Relaxed structures: In0.6875Ga0.3125As0.8125P0.1875/In0.625Al0.375As0.1875P0.8125 on InP(001)

Each layer is strained to the substrate's lattice, and an alloy is one quasirandom cell.

A superlattice of the two layers (Al7As24Ga6In35P24), relaxed in r2SCAN:
96
Lattice="8.3226 0 0 0 8.3226 0 0 0 34.6783" pbc="T T T"
In 4.191 0.029 0.72
In 8.304 0.019 0.722
Ga 0.006 4.144 0.709
In 4.155 4.133 0.768
As 2.083 0.021 2.225
P 6.249 0.026 2.196
As 1.955 4.142 2.204
As 6.367 4.135 2.18
In 6.293 2.032 3.738
In 2.039 6.253 3.73
In 6.286 6.289 3.674
In 2.024 2.068 3.803
As 4.17 6.247 5.192
As 4.179 2.068 5.256
As 8.315 6.359 5.321
As 8.296 1.955 5.416
In 0.009 4.194 6.77
In 4.148 4.181 6.751
In 4.184 8.292 6.806
Ga 8.288 8.273 6.846
P 6.337 8.211 8.209
As 2.086 4.17 8.343
As 6.232 4.27 8.27
As 1.981 8.313 8.281
In 6.281 2.032 9.6
Ga 6.234 6.292 9.626
Ga 2.041 2.071 9.651
Ga 2.1 6.256 9.671
P 4.179 6.288 10.89
As 4.077 2.043 10.989
As 8.315 6.179 11.011
As 0.081 2.16 11.117
In 4.156 4.234 12.397
Ga 0.011 4.203 12.479
In 4.187 8.254 12.501
In 8.302 8.297 12.55
As 2.005 4.205 13.908
As 6.323 4.185 13.882
As 2.098 8.294 14.034
P 6.23 8.3 14.001
In 6.249 2.07 15.429
In 2.074 2.115 15.484
In 6.26 6.252 15.498
In 2.063 6.219 15.564
As 4.179 2.09 17.006
As 8.305 2.067 17.024
As 4.174 6.233 17.068
As 8.31 6.249 17.107
In 4.184 0.023 18.598
In 8.301 0.024 18.64
In 0.01 4.127 18.601
In 4.153 4.137 18.598
P 6.24 4.16 20.012
P 6.231 0.001 20.109
P 2.083 4.062 20.08
As 2.093 0.097 20.181
In 6.232 2.129 21.503
Al 2.086 2.173 21.509
In 2.081 6.157 21.539
In 6.239 6.192 21.509
P 0.106 2.211 22.837
P 4.051 2.208 22.862
P 4.17 6.127 22.987
P 8.311 6.13 22.982
In 4.152 0.041 24.235
In 0.006 0.054 24.215
Al 0.02 4.121 24.26
Al 4.136 4.13 24.275
P 6.245 4.033 25.474
P 6.248 0.115 25.649
P 2.072 4.147 25.585
As 2.07 0.001 25.78
Al 6.241 2.123 26.907
Al 2.035 6.148 26.935
In 6.275 6.19 26.886
Al 2.08 2.161 26.959
P 8.312 2.119 28.149
P 4.171 2.113 28.161
P 0.097 6.203 28.276
As 4.059 6.216 28.292
In 0.005 0.04 29.633
In 4.159 0.085 29.713
In 0.033 4.115 29.725
In 4.134 4.079 29.765
P 6.272 0.007 31.126
P 6.256 4.152 31.126
As 2.047 0.126 31.264
P 2.071 4.034 31.253
In 6.275 2.095 32.582
In 2.07 6.191 32.619
In 6.263 6.226 32.568
Al 2.059 2.14 32.667
P 4.085 2.096 33.92
P 0.083 2.184 34.014
P 4.182 6.231 34.014
P 8.311 6.141 34.081
